Relaxed structures from a DFT study of these cases:
- an O vacancy near the interface of amorphous HfO2 on amorphous InGaZn4O7
- an O vacancy with added 2 H near the interface of amorphous HfO2 on amorphous InGaZn4O7

They can include metastable forms and reference structures, such as a clean host or a free molecule. Learned potentials proposed many of the starting structures, and made any amorphous part.

A periodic cell (Ga11H2Hf40In11O156Zn44, charge +4), relaxed in r2SCAN:
264
Lattice="11 0 0 0 11 0 0 0 26.5684" pbc="T T T"
Zn 9.786 0.609 0.115
O 4.654 8.563 0.053
O 9.586 9.557 0.366
O 10.992 7.154 0.53
H 8.601 9.395 0.496
O 3.069 6.438 0.645
Zn 7.365 7.025 0.848
In 1.274 2.454 0.853
O 7.027 9.074 0.952
O 6.228 5.519 1.188
O 2.219 9.791 1.194
Zn 5.522 2.13 1.428
O 5.305 0.209 1.492
O 1.343 4.442 1.471
Zn 3.447 8.265 1.58
H 1.387 9.74 1.684
O 10.467 1.664 1.773
Zn 4.397 5.636 2.008
In 7.37 10.9 1.952
Zn 10.033 7.818 2.15
Zn 3.477 0.115 2.151
O 2.438 1.753 2.478
O 5.004 3.633 2.481
O 7.462 1.852 2.555
O 8.866 4.29 2.647
Zn 6.86 4.386 2.671
O 8.203 7.274 2.694
Ga 9.169 2.52 2.797
Zn 6.36 8.247 2.876
O 4.593 7.558 2.955
Zn 1.309 5.182 3.223
O 10.962 6.536 3.573
Zn 0.837 1.822 3.686
O 3.243 5.431 3.657
In 3.534 3.211 3.835
O 10.23 9.173 3.807
O 7.011 9.899 3.782
O 3.873 10.559 3.968
In 8.916 5.781 4.157
O 9.933 1.895 4.439
O 1.541 3.513 4.422
O 2.189 8.323 4.405
Zn 5.613 0.121 4.474
O 6.979 4.902 4.585
Ga 3.602 6.979 4.651
Ga 0.388 7.955 4.69
Zn 10.168 10.946 4.669
Zn 8.325 8.93 4.879
O 4.953 2.069 4.953
O 1.191 0.273 5.081
Ga 2.654 9.993 5.152
Zn 6.326 3.348 5.451
O 8.229 7.217 5.678
O 9.996 4.994 5.843
O 5.017 7.365 5.76
Zn 0.993 4.728 5.943
Zn 9.545 3.094 6.106
O 8.928 10.412 6.094
Zn 6.472 6.116 6.16
O 2.349 6.111 6.265
O 5.978 10.86 6.413
O 0.072 7.959 6.488
Ga 1.147 1.378 6.628
O 7.748 2.424 6.661
Zn 4.654 1.375 6.753
Zn 5.311 8.979 6.786
O 3.244 9.453 6.835
Ga 7.682 0.527 6.919
O 0.429 3.029 6.916
O 5.295 4.461 6.853
O 2.828 1.108 7.319
In 9.451 6.592 7.337
Zn 10.336 9.588 7.423
Zn 3.683 5.304 7.488
Zn 1.977 7.669 7.551
O 0.017 0.399 7.695
O 7.584 5.539 7.924
O 6.357 8.347 8.332
In 6.543 3.67 8.416
Ga 2.66 10.47 8.425
O 5.21 2.021 8.495
O 7.719 0.292 8.721
Zn 0.637 3.89 8.73
O 10.672 5.569 8.717
O 9.408 8.397 8.71
O 1.358 9.156 8.733
O 3.462 6.926 8.842
O 2.599 4.156 8.86
Zn 3.307 2.377 9.216
Ga 0.246 0.95 9.451
Zn 4.648 8.351 9.451
O 4.203 10.249 9.524
Zn 5.774 0.526 9.567
In 6.75 6.459 9.607
O 2.063 0.789 9.781
In 7.724 9.354 9.769
O 10.739 2.622 9.884
O 5.335 4.904 9.983
In 10.93 8.94 10.31
Zn 8.281 1.392 10.402
O 7.376 3.15 10.38
In 3.279 5.507 10.428
O 10.117 10.88 10.371
Ga 10.305 5.907 10.465
O 6.082 8.008 10.841
O 8.447 6.123 10.861
O 4.056 2.131 11.041
O 0.592 7.11 11.01
O 6.93 0 11.062
Zn 5.587 3.368 11.338
In 3.384 0.029 11.475
O 8.945 8.864 11.478
Zn 8.434 4.277 11.638
Zn 10.826 2.652 11.848
O 10.44 4.575 11.754
O 1.638 9.826 11.864
O 2.292 4.601 12.079
O 3.743 6.895 12.068
Zn 2.117 7.977 12.075
Zn 9.363 10.65 12.206
O 9.111 1.64 12.253
Zn 2.776 2.687 12.468
Zn 8.277 7.384 12.526
Ga 5.184 7.985 12.536
O 4.718 9.766 12.522
Zn 6.379 10.794 12.909
O 1.027 1.824 13.147
O 5.173 4.038 13.119
Zn 0.611 5.522 13.054
O 3.757 0.983 13.445
O 6.514 7.046 13.435
Zn 3.558 5.202 13.523
Zn 1.057 10.838 13.534
O 8.21 4.139 13.574
O 6.573 1.625 13.739
O 1.395 7.257 13.705
Ga 8.292 2.301 13.818
O 9.562 6.702 13.841
O 10.226 10.04 13.826
Zn 6.488 5.08 14.033
Zn 10.725 8.186 14.262
O 7.168 9.618 14.262
O 3.027 3.262 14.447
Zn 4.076 10.361 14.621
Hf 4.873 2.268 14.657
O 0.028 4.368 14.667
O 4.497 8.376 14.733
O 2.101 10.005 14.989
O 9.321 1.531 15.127
Hf 1.197 2.812 15.073
Hf 9.325 5.317 15.319
O 3.17 5.926 15.302
Hf 2.554 7.854 15.348
Hf 8.751 10.38 15.331
Hf 6.512 7.888 15.498
O 7.319 5.953 15.628
O 5.285 3.867 15.922
O 4.807 0.756 16.038
O 0.632 7.952 16.086
O 8.475 8.392 16.076
O 8.294 3.806 16.232
O 0.855 1.301 16.281
O 7.58 0.476 16.569
O 10.279 10.061 16.57
O 2.009 3.532 16.85
Hf 3.578 4.801 16.938
O 5.343 6.538 16.971
O 5.883 9.09 17.033
Hf 1.314 10.377 16.98
O 9.844 6.057 17.136
Hf 8.841 2.079 17.16
O 2.869 8.784 17.194
Hf 6.692 4.707 17.35
Hf 10.086 8.08 17.366
Hf 5.876 0.054 17.672
O 10.337 3.519 18.047
Hf 4.458 7.926 18.169
O 10.159 1.03 18.343
O 7.316 2.815 18.278
O 3.027 6.194 18.299
O 2.073 0.565 18.4
Hf 1.031 2.273 18.353
O 4.955 4.236 18.418
O 0.323 9.37 18.617
O 7.739 5.833 18.773
O 8.776 8.639 18.88
O 7.491 0.18 19.037
O 4.689 9.865 18.995
Hf 9.653 5.091 19.147
O 5.161 1.451 19.217
O 2.331 3.7 19.333
O 0.403 6.809 19.381
Hf 9.4 10.578 19.526
O 5.659 7.374 19.776
Hf 4.245 3.195 19.988
Hf 1.948 5.611 20.019
Hf 7.23 1.928 20.232
Hf 7.699 7.57 20.163
O 8.656 3.616 20.348
Hf 1.16 8.706 20.304
O 0.614 2.018 20.457
O 2.863 7.533 20.551
Hf 4.39 10.914 20.618
O 10.959 4.623 20.744
O 8.989 1.06 20.857
O 9.101 6.419 20.911
O 2.462 10.172 21.031
O 10.984 10.34 21.004
O 5.949 3.354 21.073
O 3.408 1.654 21.162
O 3.668 4.967 21.184
O 8.444 9.495 21.282
O 6.189 0.489 21.459
Hf 10.002 2.697 21.504
Hf 4.751 7.328 21.614
Hf 1.621 0.876 21.759
O 4.819 9.363 21.929
O 0.236 8.043 22.049
O 6.812 7.927 22.067
O 1.463 5.822 22.32
Hf 10.302 5.786 22.388
O 5.878 5.851 22.572
Hf 6.74 9.953 22.619
O 7.942 2.493 22.685
Hf 9.933 9.909 22.716
O 10.882 1.1 22.943
Hf 6.598 4.032 22.882
O 1.933 3.01 23.002
Hf 3.034 4.614 23.092
O 10.408 3.831 23.207
O 3.624 7.099 23.317
O 8.408 5.436 23.383
Hf 1.585 7.54 23.51
O 4.708 3.459 23.608
O 8.37 10.854 23.586
O 8.997 8.234 23.663
O 2.397 0.517 23.781
Hf 7.218 7.042 23.951
O 5.818 0.614 24.335
O 0.27 9.407 24.351
Hf 0.548 2.407 24.464
O 0.077 6.577 24.471
O 6.307 8.928 24.47
Hf 7.733 1.523 24.554
Hf 4.056 1.845 24.789
O 7.282 3.576 24.925
Zn 9.207 4.168 24.886
O 2.509 5.586 24.869
O 5.745 6.144 25.147
O 2.43 8.421 25.143
O 9.566 1.974 25.219
Hf 1.996 10.393 25.39
Hf 4.014 7.072 25.463
Hf 9.975 8.044 25.463
O 2.344 2.667 25.597
O 0.029 4.048 25.759
O 8.335 6.962 25.784
O 3.825 0.068 25.91
Hf 5.755 10.176 26.04
O 0.693 0.765 26.072
Zn 6.005 4.428 26.14
O 5.063 2.719 26.247
O 7.54 0.449 26.396
Hf 1.149 5.617 26.443

A periodic cell (Ga11H2Hf40In11O156Zn44, charge +4), relaxed in r2SCAN:
264
Lattice="11 0 0 0 11 0 0 0 26.5684" pbc="T T T"
O 4.654 8.556 0.044
Zn 9.787 0.604 0.106
O 9.582 9.555 0.352
O 10.99 7.149 0.522
H 8.598 9.391 0.486
O 3.067 6.432 0.636
In 1.274 2.448 0.844
Zn 7.362 7.019 0.839
O 7.026 9.069 0.943
O 6.226 5.512 1.179
O 2.217 9.784 1.185
Zn 5.515 2.123 1.417
O 5.301 0.203 1.484
O 1.341 4.436 1.462
Zn 3.445 8.259 1.57
H 1.385 9.732 1.675
O 10.466 1.658 1.764
In 7.368 10.896 1.942
Zn 4.395 5.63 1.999
Zn 3.474 0.108 2.144
Zn 10.031 7.809 2.142
O 2.437 1.747 2.47
O 7.461 1.847 2.547
O 5.002 3.627 2.471
O 8.864 4.284 2.638
Zn 6.859 4.378 2.661
O 8.2 7.268 2.685
Ga 9.168 2.514 2.788
O 4.592 7.552 2.945
Zn 6.358 8.243 2.865
Zn 1.308 5.176 3.214
O 3.242 5.425 3.648
O 10.96 6.529 3.565
Zn 0.836 1.816 3.677
In 3.533 3.205 3.826
O 10.228 9.166 3.798
O 7.009 9.893 3.772
O 3.87 10.552 3.96
In 8.914 5.774 4.149
O 9.932 1.888 4.429
O 1.539 3.507 4.413
O 2.187 8.317 4.396
Zn 5.611 0.115 4.464
O 6.977 4.895 4.575
Ga 3.6 6.974 4.641
Ga 0.387 7.948 4.682
Zn 10.166 10.939 4.659
O 4.952 2.062 4.944
Zn 8.323 8.923 4.868
O 1.189 0.267 5.072
Ga 2.652 9.987 5.144
Zn 6.325 3.341 5.442
O 8.227 7.211 5.669
O 9.994 4.987 5.835
O 5.015 7.359 5.751
Zn 0.99 4.721 5.934
Zn 9.542 3.087 6.097
O 8.925 10.405 6.085
Zn 6.469 6.109 6.15
O 2.346 6.105 6.257
O 5.976 10.853 6.404
O 0.069 7.953 6.479
Ga 1.144 1.371 6.619
Zn 4.652 1.368 6.743
O 7.746 2.417 6.652
O 5.293 4.454 6.843
Zn 5.309 8.972 6.777
O 3.242 9.446 6.827
Ga 7.679 0.52 6.91
O 0.426 3.023 6.907
O 2.825 1.101 7.31
In 9.449 6.585 7.328
Zn 10.333 9.581 7.413
Zn 3.68 5.298 7.478
Zn 1.974 7.662 7.542
O 0.015 0.392 7.686
O 7.581 5.532 7.915
O 6.354 8.341 8.323
In 6.541 3.663 8.407
Ga 2.658 10.463 8.417
O 5.208 2.015 8.485
O 7.717 0.286 8.711
Zn 0.635 3.884 8.721
O 10.67 5.563 8.708
O 9.405 8.39 8.701
O 1.356 9.149 8.724
O 3.46 6.919 8.834
O 2.597 4.15 8.851
Zn 3.305 2.371 9.207
Ga 0.243 0.944 9.442
Zn 4.646 8.345 9.443
O 4.2 10.243 9.515
Zn 5.772 0.52 9.558
In 6.747 6.453 9.598
O 2.061 0.783 9.772
In 7.722 9.348 9.76
O 10.737 2.616 9.875
O 5.333 4.898 9.974
In 10.928 8.934 10.301
Zn 8.278 1.386 10.392
O 7.374 3.144 10.371
In 3.277 5.5 10.419
O 10.114 10.874 10.362
Ga 10.303 5.902 10.456
O 6.08 8.002 10.832
O 8.445 6.117 10.852
O 4.054 2.125 11.031
O 0.59 7.104 11.001
O 6.928 10.994 11.053
Zn 5.585 3.362 11.329
In 3.382 0.023 11.466
O 8.943 8.857 11.469
Zn 8.432 4.271 11.629
O 10.438 4.569 11.745
Zn 10.824 2.646 11.838
O 1.636 9.82 11.854
O 2.29 4.595 12.07
O 3.741 6.89 12.058
Zn 2.115 7.971 12.066
O 9.108 1.635 12.244
Zn 9.361 10.644 12.197
Zn 2.774 2.681 12.459
Zn 8.274 7.378 12.517
Ga 5.182 7.979 12.527
O 4.716 9.76 12.512
Zn 6.376 10.788 12.899
Zn 0.608 5.516 13.045
O 1.025 1.818 13.137
O 5.171 4.033 13.11
O 3.755 0.977 13.436
O 6.512 7.04 13.426
Zn 3.556 5.196 13.514
Zn 1.055 10.833 13.525
O 8.207 4.133 13.564
O 6.571 1.619 13.729
O 1.393 7.251 13.696
Ga 8.29 2.295 13.808
O 9.559 6.696 13.831
O 10.224 10.034 13.817
Zn 6.486 5.074 14.024
Zn 10.723 8.18 14.253
O 7.166 9.612 14.252
O 3.025 3.256 14.437
Hf 4.871 2.262 14.648
Zn 4.074 10.355 14.612
O 0.026 4.362 14.658
O 4.495 8.37 14.723
O 2.099 10 14.98
O 9.319 1.525 15.118
Hf 1.195 2.806 15.064
Hf 9.323 5.312 15.31
O 3.168 5.92 15.293
Hf 2.551 7.849 15.339
Hf 8.749 10.374 15.321
Hf 6.51 7.882 15.489
O 7.317 5.947 15.618
O 5.283 3.862 15.912
O 4.805 0.75 16.028
O 0.63 7.946 16.077
O 8.473 8.386 16.066
O 8.292 3.8 16.222
O 0.853 1.296 16.271
O 7.578 0.471 16.56
O 10.277 10.055 16.561
O 2.007 3.526 16.84
Hf 3.576 4.795 16.929
O 5.341 6.533 16.961
O 5.881 9.085 17.023
Hf 1.312 10.371 16.971
O 9.842 6.052 17.126
Hf 8.839 2.074 17.151
O 2.867 8.778 17.184
Hf 6.691 4.702 17.341
Hf 10.084 8.075 17.357
Hf 5.874 0.049 17.662
O 10.335 3.514 18.037
Hf 4.456 7.92 18.16
O 10.157 1.024 18.333
Hf 1.029 2.268 18.344
O 7.314 2.81 18.269
O 3.025 6.189 18.29
O 2.071 0.56 18.391
O 4.953 4.231 18.408
O 0.321 9.364 18.608
O 7.737 5.827 18.763
O 8.773 8.634 18.871
O 7.489 0.175 19.027
O 4.687 9.859 18.985
Hf 9.651 5.085 19.138
O 5.159 1.446 19.207
O 2.329 3.694 19.323
O 0.401 6.804 19.373
Hf 9.399 10.572 19.516
O 5.657 7.369 19.767
Hf 4.242 3.19 19.978
Hf 1.947 5.606 20.01
Hf 7.228 1.923 20.223
Hf 7.697 7.565 20.154
O 8.654 3.611 20.338
Hf 1.157 8.7 20.295
O 0.612 2.013 20.448
O 2.861 7.527 20.542
Hf 4.388 10.909 20.608
O 10.957 4.618 20.735
O 8.986 1.055 20.847
O 9.098 6.414 20.901
O 2.459 10.167 21.021
O 10.982 10.335 20.994
O 5.947 3.348 21.064
O 3.406 1.649 21.153
O 3.666 4.962 21.174
O 8.442 9.49 21.273
O 6.187 0.483 21.448
Hf 9.999 2.692 21.495
Hf 4.749 7.322 21.605
Hf 1.618 0.871 21.75
O 4.816 9.358 21.92
O 0.233 8.037 22.04
O 6.81 7.923 22.058
O 1.461 5.816 22.311
Hf 10.3 5.781 22.378
O 5.877 5.846 22.562
Hf 6.738 9.949 22.61
O 7.941 2.488 22.676
Hf 9.931 9.904 22.707
O 10.88 1.095 22.934
Hf 6.597 4.027 22.872
O 1.932 3.005 22.994
Hf 3.033 4.61 23.083
O 10.406 3.825 23.198
O 3.623 7.091 23.307
O 8.407 5.431 23.374
Hf 1.583 7.534 23.5
O 4.707 3.454 23.598
O 8.368 10.848 23.577
O 8.995 8.229 23.654
O 2.396 0.512 23.771
Hf 7.216 7.037 23.941
O 5.815 0.608 24.323
O 0.269 9.402 24.342
Hf 7.731 1.517 24.545
Hf 0.546 2.402 24.455
O 0.075 6.572 24.463
O 6.305 8.922 24.461
Hf 4.053 1.839 24.776
O 7.281 3.571 24.916
Zn 9.205 4.164 24.877
O 2.507 5.58 24.86
O 5.744 6.138 25.137
O 2.43 8.416 25.133
O 9.563 1.967 25.21
Hf 1.995 10.388 25.38
Hf 4.012 7.066 25.454
Hf 9.973 8.04 25.454
O 2.343 2.662 25.588
O 0.027 4.042 25.75
O 8.334 6.957 25.775
O 3.823 0.063 25.901
Hf 5.752 10.17 26.03
O 0.692 0.76 26.063
Zn 6.003 4.423 26.13
O 5.061 2.713 26.235
O 7.533 0.444 26.386
Hf 1.146 5.611 26.434

A periodic cell (Ga11H2Hf40In11O156Zn44, charge +4), relaxed in r2SCAN:
264
Lattice="11 0 0 0 11 0 0 0 26.5684" pbc="T T T"
O 4.384 8.625 0.189
O 0.026 7.223 0.454
H 0.667 8 0.527
O 2.929 6.472 0.644
In 1.433 2.557 0.826
Zn 7.239 7.02 0.871
O 6.84 8.901 1.065
O 6.147 5.522 1.321
Zn 0.373 10.893 1.254
Zn 5.893 2.011 1.404
O 1.269 4.513 1.446
O 5.394 0.051 1.513
Zn 2.892 8.38 1.525
O 1.096 9.199 1.562
In 7.631 10.692 1.747
Zn 4.385 5.974 1.981
O 10.831 1.583 2.063
Zn 3.731 0.406 2.294
O 7.733 1.624 2.371
Zn 10.557 7.992 2.351
O 2.577 1.846 2.478
O 8.661 7.213 2.481
O 5.333 3.333 2.646
O 8.924 4.205 2.704
Zn 6.919 4.411 2.74
Zn 5.573 8.988 2.672
Ga 9.298 2.439 2.845
O 4.184 7.776 2.9
H 8.151 7.934 2.877
Zn 1.469 5.203 3.196
O 3.424 5.445 3.636
O 0.142 6.57 3.681
O 7.038 9.911 3.71
Zn 0.96 1.905 3.767
In 3.717 3.29 3.855
O 10.225 9.218 3.998
O 4.05 10.528 3.986
In 9.071 5.744 4.18
O 1.696 3.579 4.434
Zn 5.799 0.261 4.509
O 9.972 1.932 4.551
O 7.106 4.946 4.634
O 2.185 8.411 4.578
Ga 3.571 7.031 4.71
Zn 10.239 0.007 4.829
Ga 0.419 8.003 4.866
Zn 8.232 9.041 5.018
O 1.317 0.359 5.104
O 5.035 2.078 5.056
Ga 2.762 10.068 5.189
Zn 6.392 3.405 5.503
O 8.314 7.251 5.609
O 5.087 7.454 5.671
O 10.075 5.029 5.892
Zn 1.07 4.765 5.954
Zn 6.508 6.183 6.137
Zn 9.599 3.135 6.184
O 2.432 6.16 6.238
O 8.938 10.457 6.186
O 6.064 10.881 6.431
O 0.107 7.952 6.64
Ga 1.224 1.437 6.673
O 7.795 2.488 6.732
Zn 4.717 1.353 6.828
Zn 5.337 9.01 6.814
O 0.51 3.089 6.926
O 5.33 4.527 6.851
O 3.332 9.557 6.887
Ga 7.719 0.598 7.016
O 2.882 1.179 7.401
In 9.449 6.638 7.38
Zn 3.721 5.338 7.53
Zn 10.376 9.623 7.537
Zn 1.988 7.701 7.634
O 0.039 0.46 7.679
O 7.588 5.614 7.925
In 6.563 3.733 8.446
O 6.36 8.388 8.359
O 5.256 2.072 8.529
Ga 2.683 10.528 8.482
O 10.691 5.608 8.724
O 1.356 9.236 8.75
O 7.728 0.348 8.798
Zn 0.657 3.937 8.758
O 3.47 6.976 8.844
O 9.397 8.43 8.757
O 2.62 4.209 8.879
Zn 3.325 2.423 9.237
Ga 0.234 0.995 9.456
Zn 4.654 8.408 9.499
In 6.755 6.523 9.63
O 4.191 10.296 9.602
Zn 5.719 0.637 9.728
O 2.042 0.845 9.823
O 10.676 2.665 9.83
In 7.724 9.411 9.819
O 5.34 4.96 9.991
Zn 8.27 1.436 10.437
O 7.37 3.201 10.405
In 10.969 9.001 10.393
O 10.111 10.921 10.371
In 3.279 5.567 10.462
Ga 10.315 5.967 10.468
O 8.459 6.172 10.858
O 6.074 8.062 10.874
O 4.114 2.12 11.03
O 0.628 7.139 10.992
O 6.92 0.031 11.119
Zn 5.583 3.419 11.364
In 3.307 0.024 11.54
O 8.968 8.908 11.506
Zn 8.442 4.328 11.638
O 10.438 4.607 11.724
Zn 10.79 2.684 11.796
O 1.571 9.818 11.894
O 2.305 4.612 12.075
O 3.73 6.932 12.071
Zn 2.096 7.99 12.156
Zn 9.402 10.693 12.238
O 9.093 1.659 12.272
Zn 2.767 2.694 12.408
Zn 8.301 7.427 12.541
Ga 5.168 7.992 12.594
O 4.694 9.781 12.579
O 1.029 1.856 12.988
Zn 6.364 10.809 12.952
Zn 0.59 5.461 13.075
O 5.142 4.041 13.155
O 3.694 0.986 13.447
O 6.553 7.035 13.396
O 8.192 4.137 13.556
Zn 3.495 5.144 13.617
O 1.383 7.147 13.733
Zn 1.025 10.924 13.7
O 6.538 1.642 13.769
Ga 8.263 2.304 13.841
O 9.552 6.683 13.855
O 10.212 10.012 13.853
Zn 6.486 5.103 13.959
Zn 10.736 8.156 14.271
O 7.148 9.585 14.257
O 2.97 3.249 14.407
O 10.949 4.292 14.633
Zn 4.071 10.293 14.587
Hf 4.809 2.251 14.671
O 4.514 8.22 14.679
O 2.172 9.778 14.866
Hf 1.162 2.735 15.005
O 9.294 1.524 15.145
Hf 9.284 5.274 15.307
Hf 8.727 10.343 15.333
O 3.091 5.793 15.433
Hf 2.563 7.747 15.362
Hf 6.511 7.839 15.483
O 7.266 5.898 15.599
O 0.954 0.913 15.652
O 4.76 0.687 15.995
O 5.123 3.785 16.023
O 0.625 7.966 16.099
O 8.463 8.343 16.066
O 8.209 3.769 16.215
O 7.53 0.458 16.534
O 10.214 10.022 16.603
O 1.88 3.338 16.841
Hf 1.286 10.276 16.842
O 5.347 6.513 16.982
O 5.871 9.074 16.979
Hf 3.421 4.678 17.101
O 9.808 6.013 17.118
Hf 8.753 2.062 17.165
O 2.878 8.736 17.162
Hf 6.599 4.684 17.332
Hf 10.066 8.029 17.383
Hf 5.833 0.037 17.63
O 10.269 3.489 18.034
O 1.949 0.647 18.11
Hf 4.469 7.906 18.127
O 10.138 1.017 18.291
O 7.245 2.807 18.288
O 2.995 6.21 18.397
Hf 0.926 2.269 18.494
O 4.896 4.226 18.492
O 0.307 9.344 18.588
O 7.675 5.806 18.743
O 8.744 8.598 18.888
O 4.707 9.838 18.941
O 7.458 0.187 18.998
Hf 9.573 5.061 19.138
O 5.102 1.436 19.209
O 2.307 3.727 19.294
O 0.318 6.778 19.344
Hf 9.345 10.554 19.491
O 5.58 7.34 19.79
Hf 4.197 3.158 20.047
Hf 1.846 5.602 20.095
Hf 7.19 1.902 20.238
Hf 7.637 7.543 20.174
Hf 1.027 8.697 20.309
O 8.626 3.56 20.354
O 0.599 1.923 20.506
O 2.388 10.222 20.628
Hf 4.352 10.886 20.556
O 10.921 4.597 20.72
O 8.95 1.03 20.831
O 2.662 7.508 20.82
O 8.976 6.321 20.9
O 10.852 10.273 20.983
O 5.903 3.311 21.108
O 3.337 1.597 21.178
O 3.633 4.974 21.208
O 8.342 9.438 21.276
O 6.16 0.443 21.447
Hf 9.966 2.65 21.53
Hf 4.675 7.229 21.619
Hf 1.578 0.687 21.805
O 4.748 9.323 21.839
O 10.978 7.877 22.004
O 6.703 7.817 22.085
O 1.421 5.787 22.319
Hf 10.238 5.787 22.375
Hf 6.666 9.88 22.575
O 7.907 2.436 22.719
O 5.718 5.752 22.72
Hf 9.917 9.839 22.767
O 1.735 3.103 22.89
O 10.815 1.036 22.956
Hf 6.534 3.914 22.956
O 1.402 9.684 23.045
Hf 2.97 4.522 23.102
O 10.32 3.833 23.194
Hf 1.646 7.633 23.294
O 8.272 5.362 23.423
O 3.655 7.313 23.395
O 8.273 10.759 23.549
O 4.614 3.337 23.63
O 8.86 8.094 23.579
O 2.349 0.887 23.818
Hf 7.04 6.933 23.979
O 5.696 0.597 24.392
Hf 0.501 2.425 24.435
O 0.06 6.58 24.388
O 6.118 8.834 24.496
Hf 7.803 1.399 24.623
O 2.572 5.575 24.832
Hf 4.014 1.794 24.884
Zn 9.095 4.055 24.855
O 10.62 9.65 24.91
O 7.136 3.457 24.997
Hf 1.743 10.348 24.995
O 9.561 2.035 25.144
O 2.093 8.327 25.22
O 5.605 6.121 25.309
Hf 9.829 7.865 25.273
O 2.315 2.897 25.546
Hf 3.913 7.161 25.48
O 10.967 4.083 25.729
O 8.198 6.892 25.813
O 3.599 10.938 25.858
Hf 5.581 10.145 25.995
O 0.852 0.79 26.183
Zn 5.86 4.373 26.215
O 7.4 0.226 26.304
Hf 1.167 5.558 26.274
O 4.952 2.65 26.441
